Relaxed structures: Cmcm CaSO4(010) on P42/nmc HfO2(001)

1 cell of CaSO4(010) on 4 of HfO2(001), with [100] along [100]; the film is strained by +2.6% and +2.3% in the plane and −1.0% along its normal. The learned potential PET-MAD placed the film on the substrate, for up to three pairs of terminations. DFT then relaxed up to 6 Å on each side of the interface, with the rest of the substrate held and the rest of the film rigid, and the same atoms of each slab alone.

The interface (12 Ca, 28 Hf, 104 O and 12 S atoms), relaxed in r2SCAN+rVV10:
156
Lattice="7.1284 0 0 0 7.1284 0 0 0 50.4" pbc="T T F"
O 1.755 0.008 6.784
O 5.319 0.008 6.784
O 1.755 3.572 6.784
O 5.319 3.572 6.784
Hf 1.76 1.789 7.728
Hf 5.324 1.789 7.728
Hf 1.76 5.354 7.728
Hf 5.324 5.354 7.728
O 3.543 1.791 8.662
O 7.107 1.791 8.662
O 3.543 5.355 8.662
O 7.107 5.355 8.662
O 1.761 0.007 9.393
O 5.325 0.007 9.393
O 1.761 3.571 9.393
O 5.325 3.571 9.393
Hf 3.541 0.001 10.367
Hf 7.105 0.001 10.367
Hf 3.541 3.565 10.367
Hf 7.105 3.565 10.367
O 3.56 1.783 11.365
O 7.124 1.783 11.365
O 3.56 5.347 11.365
O 7.124 5.347 11.365
O 1.784 0 11.963
O 5.348 0 11.963
O 1.784 3.564 11.963
O 5.348 3.564 11.963
Hf 1.782 1.782 12.976
Hf 5.346 1.782 12.976
Hf 1.782 5.346 12.976
Hf 5.346 5.346 12.976
O 0 1.782 14.015
O 3.564 1.782 14.015
O 0 5.346 14.015
O 3.564 5.346 14.015
O 1.782 0 14.514
O 5.346 0 14.514
O 1.782 3.564 14.514
O 5.346 3.564 14.514
Hf 0 0 15.553
Hf 3.564 0 15.553
Hf 0 3.564 15.553
Hf 3.564 3.564 15.553
O 0 1.782 16.591
O 3.564 1.782 16.591
O 0 5.346 16.591
O 3.564 5.346 16.591
O 1.782 0 17.09
O 5.346 0 17.09
O 1.782 3.564 17.09
O 5.346 3.564 17.09
Hf 1.782 1.782 18.129
Hf 5.346 1.782 18.129
Hf 1.782 5.346 18.129
Hf 5.346 5.346 18.129
O 3.563 1.714 19.131
O 0.013 1.906 19.138
O 3.567 5.491 19.094
O 7.116 5.261 19.154
O 5.418 0.043 19.71
O 1.848 3.613 19.733
O 5.274 3.557 19.794
O 1.697 7.11 19.771
Hf 0.025 3.56 20.638
Hf 3.589 7.111 20.604
Hf 3.54 3.509 20.88
Hf 7.101 7.11 20.875
O 3.184 1.66 21.649
O 3.65 5.399 21.642
O 6.991 1.864 21.75
O 6.965 5.244 21.765
O 5.36 0.04 22.436
O 1.829 3.638 22.499
O 4.92 3.442 22.624
O 1.383 7.069 22.561
Hf 1.854 1.762 23.344
Hf 4.985 5.349 23.344
Hf 5.517 1.738 23.515
Hf 1.314 5.319 23.522
O 3.588 1.489 24.286
O 3.237 5.572 24.28
O 0.144 2.149 24.36
O 6.688 4.927 24.36
O 5.733 0.125 25.333
O 1.067 6.927 25.401
Ca 3.389 7.104 26.226
S 6.948 7.092 26.214
O 3.229 2.331 26.721
O 3.458 4.752 26.733
O 7.049 1.149 27.087
O 6.785 5.915 27.088
S 3.352 3.537 27.538
Ca 6.934 3.533 27.542
O 4.567 3.429 28.415
O 2.15 3.635 28.434
O 4.561 0.009 28.477
O 2.159 7.069 28.479
S 3.36 7.102 29.347
Ca 6.922 7.099 29.327
O 6.989 2.349 29.622
O 6.859 4.721 29.621
O 3.333 1.157 30.239
O 3.392 5.915 30.236
Ca 3.363 3.535 30.54
S 6.925 3.535 30.517
O 5.727 3.451 31.381
O 0.994 3.62 31.382
O 0.991 0.062 31.542
O 5.728 7.011 31.546
Ca 3.358 7.099 32.391
S 6.925 7.101 32.412
O 3.448 2.346 32.697
O 3.272 4.725 32.697
O 6.843 1.162 33.288
O 7.01 5.91 33.287
S 3.36 3.536 33.575
Ca 6.924 3.537 33.593
O 2.163 3.451 34.441
O 4.558 3.62 34.441
O 4.555 0.062 34.602
O 2.164 7.011 34.606
S 3.361 7.101 35.471
Ca 6.923 7.099 35.45
O 7.012 2.346 35.757
O 6.836 4.725 35.757
O 3.279 1.162 36.347
O 3.445 5.91 36.346
S 6.925 3.536 36.635
Ca 3.36 3.537 36.653
O 5.727 3.451 37.5
O 0.994 3.62 37.501
O 0.991 0.062 37.661
O 5.728 7.011 37.665
S 6.925 7.101 38.521
Ca 3.359 7.1 38.576
O 3.348 2.348 38.817
O 3.37 4.726 38.816
O 6.857 1.158 39.412
O 6.997 5.915 39.411
S 3.358 3.537 39.7
Ca 6.923 3.536 39.764
O 2.164 3.543 40.575
O 4.552 3.533 40.576
O 2.159 7.117 40.86
O 4.553 7.089 40.851
Ca 6.919 7.099 41.465
S 3.359 7.102 41.761
O 6.922 2.333 41.896
O 6.921 4.738 41.895
O 3.378 1.184 42.596
O 3.349 5.89 42.594
Ca 3.356 3.538 42.742
S 6.921 3.536 42.805
O 1.024 3.536 43.601
O 5.686 3.536 43.597

The strained slab of Cmcm CaSO4(010) alone (12 Ca, 48 O and 12 S atoms), relaxed in r2SCAN+rVV10:
72
Lattice="7.1284 0 0 0 7.1284 0 0 0 32" pbc="T T F"
O 1.032 7.109 6.921
O 5.692 7.099 6.93
S 6.929 7.102 7.719
Ca 3.362 7.097 7.781
O 3.36 2.32 7.932
O 3.376 4.742 7.926
O 6.928 1.176 8.63
O 6.938 5.898 8.627
S 3.365 3.533 8.764
Ca 6.927 3.535 9.058
O 2.164 3.544 9.663
O 4.559 3.528 9.671
O 2.172 7.108 9.948
O 4.559 7.093 9.948
S 3.365 7.101 10.823
Ca 6.926 7.1 10.761
O 6.993 2.35 11.114
O 6.863 4.722 11.111
O 3.377 1.162 11.706
O 3.355 5.913 11.707
Ca 3.364 3.538 11.947
S 6.928 3.537 12.002
O 5.73 3.455 12.859
O 0.997 3.623 12.86
O 0.995 0.065 13.02
O 5.731 7.015 13.024
Ca 3.362 7.103 13.868
S 6.929 7.104 13.889
O 3.451 2.35 14.175
O 3.275 4.729 14.175
O 6.846 1.166 14.765
O 7.013 5.913 14.764
S 3.364 3.54 15.053
Ca 6.927 3.54 15.071
O 2.166 3.455 15.919
O 4.561 3.623 15.919
O 4.559 0.065 16.08
O 2.167 7.015 16.083
S 3.364 7.104 16.949
Ca 6.926 7.103 16.928
O 7.016 2.35 17.235
O 6.839 4.729 17.234
O 3.282 1.166 17.825
O 3.449 5.913 17.824
Ca 3.363 3.54 18.13
S 6.928 3.54 18.113
O 5.73 3.455 18.978
O 0.997 3.623 18.979
O 0.995 0.065 19.139
O 5.731 7.015 19.143
S 6.928 7.104 19.999
Ca 3.362 7.103 20.054
O 3.352 2.351 20.295
O 3.373 4.729 20.293
O 6.86 1.161 20.89
O 7 5.918 20.888
S 3.362 3.541 21.178
Ca 6.926 3.539 21.242
O 2.167 3.546 22.052
O 4.555 3.536 22.054
O 2.162 7.12 22.338
O 4.556 7.092 22.328
Ca 6.922 7.103 22.943
S 3.362 7.105 23.238
O 6.926 2.336 23.374
O 6.925 4.742 23.373
O 3.381 1.187 24.074
O 3.352 5.893 24.072
Ca 3.359 3.541 24.22
S 6.924 3.539 24.283
O 1.028 3.539 25.079
O 5.689 3.54 25.075
